Relaxed crystal structures

Sc4C3 (I-43d), relaxed in HSE06+D3:
{"group": "I-43d", "cell": {"a": 7.08}, "sites": [["Sc", "16c", 0.0516, 0.0516, 0.0516], ["C", "12a", 0.375, 0, 0.25]]}

CaB2C2 (I4/mcm), relaxed in HSE06+D3:
{"group": "I4/mcm", "cell": {"a": 5.309, "c": 7.234}, "sites": [["Ca", "4a", 0, 0, 0.25], ["B", "8h", 0.1384, 0.6384, 0], ["C", "8h", 0.3403, 0.8403, 0]]}
